Relaxed surfaces of GeC5Si4 (P63mc)

Miller indices refer to the conventional cell with roughly a = 3.1 Å, c = 25.6 Å. A slab's termination, or an adsorbate's site, needn't be the most stable one. Unless it was free, the lattice is the bulk crystal's, which may come from another functional.

A (10-10) slab (40 C, 8 Ge and 32 Si atoms), relaxed in r2SCAN+rVV10:
80
Lattice="3.1008 0 0 0 25.4844 0 0 0 22.8512" pbc="T T F"
C 1.55 11.939 6.913
Ge 1.55 0.109 7.049
C 1.55 1.924 7.075
C 1.55 6.939 7.111
C 1.55 17.156 7.09
C 1.55 22.181 7.067
Si 1.55 5.218 7.248
Si 1.55 10.235 7.201
Si 1.55 15.435 7.212
Si 1.55 20.464 7.223
Ge 0 12.662 7.687
C 0 24.722 7.72
Si 0 2.545 7.797
C 0 4.43 7.848
Si 0 7.579 7.823
C 0 9.467 7.836
C 0 14.638 7.802
Si 0 17.794 7.803
C 0 19.678 7.827
Si 0 22.839 7.759
Ge 0 0.005 9.613
C 0 12.034 9.599
C 0 22.281 9.635
C 0 1.979 9.652
Si 0 5.127 9.683
C 0 7.013 9.68
Si 0 10.163 9.668
Si 0 15.335 9.654
C 0 17.223 9.654
Si 0 20.392 9.653
Si 1.55 2.579 10.53
C 1.55 4.48 10.534
Si 1.55 7.63 10.545
C 1.55 9.53 10.536
Ge 1.55 12.722 10.507
C 1.55 14.71 10.516
Si 1.55 17.844 10.519
C 1.55 19.747 10.509
Si 1.55 22.887 10.509
C 1.55 24.771 10.503
C 1.55 1.968 12.335
Si 1.55 5.102 12.332
C 1.55 7.005 12.342
Si 1.55 10.145 12.342
C 1.55 12.029 12.348
Si 1.55 15.321 12.321
C 1.55 17.223 12.317
Si 1.55 20.372 12.306
C 1.55 22.272 12.315
Ge 1.55 25.465 12.344
Si 0 2.593 13.197
C 0 4.481 13.197
Si 0 7.65 13.198
C 0 9.539 13.216
Ge 0 12.748 13.238
C 0 14.721 13.199
Si 0 17.869 13.168
C 0 19.755 13.171
Si 0 22.905 13.183
C 0 24.776 13.252
C 0 1.896 15.05
Si 0 5.052 15.048
C 0 6.936 15.024
C 0 17.172 15.003
Si 0 20.321 15.029
C 0 22.209 15.015
Si 0 10.097 15.092
C 0 11.98 15.131
Si 0 15.287 15.054
Ge 0 25.404 15.164
Si 1.55 2.692 15.64
Si 1.55 7.722 15.628
Si 1.55 17.96 15.603
C 1.55 19.681 15.74
Si 1.55 22.978 15.65
C 1.55 4.413 15.762
C 1.55 9.439 15.784
Ge 1.55 12.852 15.802
C 1.55 14.666 15.776
C 1.55 24.682 15.939

A (20-21) slab (80 C, 16 Ge and 64 Si atoms), relaxed in r2SCAN+rVV10 with the first 63 atoms held:
160
Lattice="3.1008 0 0 1.5504 51.0395 0 0 0 25.3785" pbc="T T F"
Si 3.101 20.145 10.599
C 1.55 4.237 10.657
C 3.101 22.038 10.699
Si 1.55 7.373 10.823
C 1.55 9.266 10.922
Ge 3.101 25.241 10.868
C 3.101 27.229 10.972
Ge 1.55 12.47 11.091
Si 3.101 30.355 11.137
C 1.55 14.457 11.196
C 3.101 32.248 11.237
Si 1.55 17.583 11.361
Si 3.101 35.381 11.402
C 1.55 19.476 11.46
C 3.101 37.261 11.501
Si 1.55 22.609 11.625
C 1.55 24.489 11.724
Si 3.101 40.564 11.675
C 3.101 42.458 11.775
Si 1.55 27.792 11.898
Si 3.101 45.594 11.94
C 1.55 29.687 11.998
C 3.101 47.487 12.04
Si 1.55 32.822 12.164
Ge 3.101 50.69 12.209
C 1.55 1.638 12.313
C 1.55 34.715 12.263
Ge 1.55 37.919 12.432
Si 1.55 4.764 12.478
C 1.55 39.906 12.537
C 1.55 6.658 12.578
Si 1.55 9.79 12.743
Si 1.55 43.032 12.701
C 1.55 11.67 12.842
C 1.55 44.926 12.801
Si 1.55 14.973 13.016
Si 1.55 48.058 12.966
C 1.55 16.868 13.116
C 1.55 49.938 13.065
Si 3.101 2.202 13.239
C 3.101 4.096 13.339
Si 1.55 20.004 13.281
C 1.55 21.897 13.381
Si 3.101 7.232 13.504
Ge 1.55 25.1 13.549
C 3.101 9.125 13.604
C 1.55 27.088 13.654
Ge 3.101 12.328 13.773
Si 1.55 30.213 13.819
C 3.101 14.316 13.878
C 1.55 32.107 13.919
Si 3.101 17.442 14.042
C 3.101 19.335 14.142
Si 1.55 35.239 14.084
C 1.55 37.12 14.183
Si 3.101 22.468 14.307
C 3.101 24.348 14.406
Si 1.55 40.423 14.357
C 1.55 42.317 14.456
Si 3.101 27.651 14.58
Si 1.55 45.453 14.622
C 3.101 29.545 14.68
C 1.55 47.346 14.721
Si 1.55 5.07 7.399
C 1.55 6.802 7.372
C 1.55 1.446 7.538
C 1.55 11.857 7.453
Si 1.55 10.138 7.627
Si 3.101 2.297 7.92
C 3.101 4.22 7.93
Si 1.55 15.332 7.927
C 1.55 17.057 7.892
Si 3.101 7.433 8.101
C 1.55 22.078 8.136
C 3.101 9.326 8.212
Si 1.55 20.356 8.187
Ge 3.101 12.542 8.264
Ge 1.55 25.478 8.303
C 1.55 27.289 8.396
C 3.101 14.509 8.477
Si 3.101 17.657 8.637
C 3.101 19.536 8.75
Si 1.55 30.576 8.722
C 1.55 32.303 8.677
C 1.55 37.32 8.8
Si 3.101 22.698 8.867
C 3.101 24.577 8.934
Si 1.55 35.602 8.956
Si 3.101 27.871 9.149
C 1.55 42.514 9.216
C 3.101 29.753 9.282
Si 1.55 40.789 9.252
Si 3.101 32.907 9.424
C 3.101 34.793 9.54
Si 1.55 45.83 9.527
C 1.55 47.555 9.48
Ge 1.55 50.913 9.493
Ge 3.101 37.992 9.62
C 3.101 1.786 9.774
Si 3.101 4.905 9.822
C 3.101 39.963 9.806
C 3.101 6.789 9.921
Si 3.101 43.118 9.962
Si 3.101 9.947 10.087
C 3.101 11.823 10.136
C 3.101 45.001 10.081
Si 3.101 48.176 10.211
C 3.101 50.07 10.263
Si 3.101 15.121 10.363
C 3.101 17.004 10.46
Si 1.55 2.363 10.609
Si 3.101 32.708 14.813
C 3.101 34.594 14.931
Ge 1.55 50.537 14.886
C 3.101 1.431 14.979
Ge 3.101 37.797 15.125
Si 3.101 4.49 15.246
C 3.101 39.778 15.204
C 3.101 6.395 15.289
Si 3.101 42.931 15.353
Si 3.101 9.572 15.498
C 3.101 44.822 15.469
C 3.101 11.454 15.625
Si 3.101 47.951 15.624
C 3.101 49.811 15.714
Si 3.101 14.759 15.76
C 3.101 16.646 15.825
Si 1.55 1.987 15.901
C 1.55 3.786 15.906
Si 1.55 7.157 15.93
Si 3.101 19.799 16.014
C 3.101 21.687 16.097
C 1.55 8.872 16.151
Ge 1.55 12.286 16.346
C 1.55 14.097 16.444
Ge 3.101 24.881 16.354
C 3.101 26.861 16.377
Si 1.55 17.407 16.468
Si 3.101 30.02 16.545
C 3.101 31.903 16.606
C 1.55 19.119 16.692
Si 1.55 22.432 16.762
Si 3.101 35.06 16.834
Si 1.55 27.627 17.013
C 3.101 36.939 16.974
C 1.55 24.124 17.097
Si 3.101 40.258 17.091
C 1.55 29.34 17.226
Si 1.55 32.66 17.248
C 3.101 42.154 17.152
Si 3.101 45.351 17.366
C 1.55 34.366 17.49
C 3.101 47.275 17.455
Ge 3.101 50.683 17.559
Ge 1.55 37.779 17.691
C 1.55 39.592 17.771
Si 1.55 42.932 17.785
C 1.55 44.648 18.016
Si 1.55 48.107 18.068
C 1.55 49.843 18.272

A (11-20) slab (70 C, 14 Ge and 56 Si atoms), relaxed in r2SCAN+rVV10:
140
Lattice="5.3707 0 0 0 25.4844 0 0 0 23.2023" pbc="T T F"
C 1.783 11.942 6.846
C 3.587 24.684 6.846
Ge 1.933 0.059 7.006
C 1.83 1.892 7.003
C 3.56 4.411 7.035
C 1.819 6.918 7.035
C 3.553 9.428 7.02
Ge 3.437 12.801 7.006
C 3.541 14.635 7.003
C 1.811 17.153 7.035
C 3.551 19.66 7.035
C 1.817 22.17 7.02
Si 3.418 2.68 7.184
Si 1.966 5.189 7.205
Si 3.411 7.7 7.203
Si 1.964 10.223 7.154
Si 1.953 15.422 7.184
Si 3.405 17.931 7.205
Si 1.96 20.443 7.203
Si 3.407 22.965 7.154
C 4.481 12.004 8.418
Ge 0.894 12.709 8.391
C 0.89 24.746 8.418
Ge 4.477 25.451 8.391
C 4.501 1.94 8.489
Si 0.901 2.559 8.461
C 0.882 4.45 8.509
Si 4.489 5.089 8.482
C 4.503 6.977 8.513
Si 0.897 7.614 8.475
C 0.884 9.507 8.49
Si 4.484 10.126 8.453
C 0.869 14.682 8.489
Si 4.47 15.302 8.461
C 4.489 17.192 8.509
Si 0.882 17.832 8.482
C 0.867 19.719 8.513
Si 4.474 20.357 8.475
C 4.486 22.25 8.49
Si 0.886 22.868 8.453
C 1.778 12.03 10.015
Ge 3.578 12.731 10.026
C 3.593 24.772 10.015
Ge 1.792 25.473 10.026
C 1.789 1.973 10.05
Si 3.581 2.582 10.061
C 3.594 4.481 10.06
Si 1.804 5.109 10.069
C 1.791 7.008 10.06
Si 3.582 7.635 10.069
C 3.596 9.532 10.052
Si 1.802 10.149 10.056
C 3.582 14.716 10.05
Si 1.79 15.325 10.061
C 1.777 17.223 10.06
Si 3.566 17.851 10.069
C 3.58 19.75 10.06
Si 1.789 20.377 10.069
C 1.774 22.274 10.052
Si 3.569 22.891 10.056
C 4.484 1.969 11.601
Si 0.902 2.578 11.601
C 0.898 4.478 11.601
Si 4.482 5.102 11.601
C 4.488 7.002 11.601
Si 0.904 7.628 11.601
C 0.9 9.527 11.601
Si 4.479 10.143 11.601
C 4.475 12.026 11.601
Ge 0.902 12.724 11.601
C 0.887 14.711 11.601
Si 4.468 15.32 11.601
C 4.473 17.22 11.601
Si 0.889 17.844 11.601
C 0.883 19.744 11.601
Si 4.467 20.371 11.601
C 4.471 22.27 11.601
Si 0.891 22.885 11.601
C 0.896 24.768 11.601
Ge 4.469 25.466 11.601
Si 3.581 2.582 13.142
C 3.594 4.481 13.142
Si 1.804 5.109 13.134
C 1.791 7.008 13.142
Si 3.582 7.635 13.133
C 3.596 9.532 13.15
Si 1.802 10.149 13.146
Si 1.79 15.325 13.142
C 1.777 17.223 13.142
Si 3.566 17.851 13.134
C 3.58 19.75 13.142
Si 1.789 20.377 13.133
C 1.774 22.274 13.15
Si 3.569 22.891 13.146
C 1.789 1.973 13.152
C 1.778 12.03 13.187
Ge 3.578 12.731 13.176
C 3.582 14.716 13.152
C 3.593 24.772 13.187
Ge 1.792 25.473 13.176
C 4.501 1.94 14.714
Si 0.901 2.559 14.741
C 0.882 4.45 14.693
Si 4.489 5.089 14.72
C 4.503 6.977 14.689
Si 0.897 7.614 14.727
C 0.884 9.507 14.712
Si 4.484 10.126 14.749
C 0.869 14.682 14.714
Si 4.47 15.302 14.741
C 4.489 17.192 14.693
Si 0.882 17.832 14.72
C 0.867 19.719 14.689
Si 4.474 20.357 14.727
C 4.486 22.25 14.712
Si 0.886 22.868 14.749
C 4.481 12.004 14.784
Ge 0.894 12.709 14.811
C 0.89 24.746 14.784
Ge 4.477 25.451 14.811
Si 3.418 2.68 16.018
Si 1.966 5.189 15.998
Si 3.411 7.7 15.999
Si 1.964 10.223 16.048
Si 1.953 15.422 16.018
Si 3.405 17.931 15.998
Si 1.96 20.443 15.999
Si 3.407 22.965 16.048
Ge 1.933 0.059 16.197
C 1.83 1.892 16.2
C 3.56 4.411 16.167
C 1.819 6.918 16.168
C 3.553 9.428 16.182
Ge 3.437 12.801 16.197
C 3.541 14.635 16.2
C 1.811 17.153 16.167
C 3.551 19.66 16.168
C 1.817 22.17 16.182
C 1.783 11.942 16.356
C 3.587 24.684 16.356

A (10-11) slab (40 C, 8 Ge and 32 Si atoms), relaxed in r2SCAN+rVV10 with the first 31 atoms held:
80
Lattice="3.1008 0 0 1.5504 25.6255 0 0 0 25.1899" pbc="T T F"
Si 1.55 2.099 10.575
C 3.101 11.575 10.673
C 1.55 3.985 10.774
Si 3.101 14.865 11.02
Si 1.55 7.108 11.103
C 3.101 16.751 11.219
C 1.55 8.994 11.301
Si 3.101 19.874 11.548
Ge 1.55 12.184 11.637
C 3.101 21.759 11.746
C 1.55 14.163 11.846
Ge 3.101 24.95 12.083
Si 1.55 17.276 12.174
C 1.55 1.303 12.291
C 1.55 19.162 12.373
Si 1.55 4.416 12.619
Si 1.55 22.281 12.701
C 1.55 6.302 12.818
C 1.55 24.154 12.899
Si 1.55 9.421 13.147
Si 3.101 1.817 13.245
C 1.55 11.294 13.344
C 3.101 3.704 13.444
Si 1.55 14.583 13.69
Si 3.101 6.827 13.773
C 1.55 16.47 13.889
C 3.101 8.712 13.972
Si 1.55 19.593 14.218
Ge 3.101 11.902 14.308
C 1.55 21.478 14.417
C 3.101 13.882 14.517
C 1.551 1.365 7.473
Si 1.551 4.988 7.56
C 1.55 6.719 7.626
Si 3.101 2.19 7.905
C 3.101 4.11 8.043
C 1.55 11.757 7.983
Si 1.55 10.031 8.061
Si 3.101 7.309 8.389
C 3.101 9.191 8.601
Si 1.55 15.209 8.611
C 1.55 16.934 8.668
Ge 3.101 12.395 8.829
C 3.101 14.354 9.12
Si 1.55 20.231 9.149
C 1.55 21.956 9.193
Si 3.101 17.502 9.443
Ge 1.55 25.294 9.365
C 3.101 1.568 9.724
C 3.101 19.375 9.66
Si 3.101 4.695 9.973
Si 3.101 22.538 9.956
C 3.1 24.426 10.103
C 3.101 6.572 10.171
Si 3.101 9.712 10.506
Ge 1.55 24.656 14.748
Si 3.101 17.032 14.819
C 3.101 0.957 14.943
C 3.101 18.916 15.031
Si 3.101 4.002 15.368
Si 3.101 22.034 15.351
C 3.101 5.901 15.514
C 3.101 23.886 15.537
Si 1.55 1.465 15.892
Si 3.101 9.071 15.889
C 1.55 3.261 15.989
C 3.101 10.946 16.118
Si 1.55 6.633 16.192
Si 3.101 14.261 16.419
C 1.55 8.334 16.501
C 3.101 16.155 16.575
Ge 1.55 11.752 16.875
Si 3.101 19.343 16.953
C 1.55 13.558 17.063
C 3.101 21.26 17.143
Si 1.55 16.902 17.246
Ge 3.101 24.657 17.426
C 1.55 18.604 17.564
Si 1.55 22.058 17.8
C 1.55 23.781 18.094
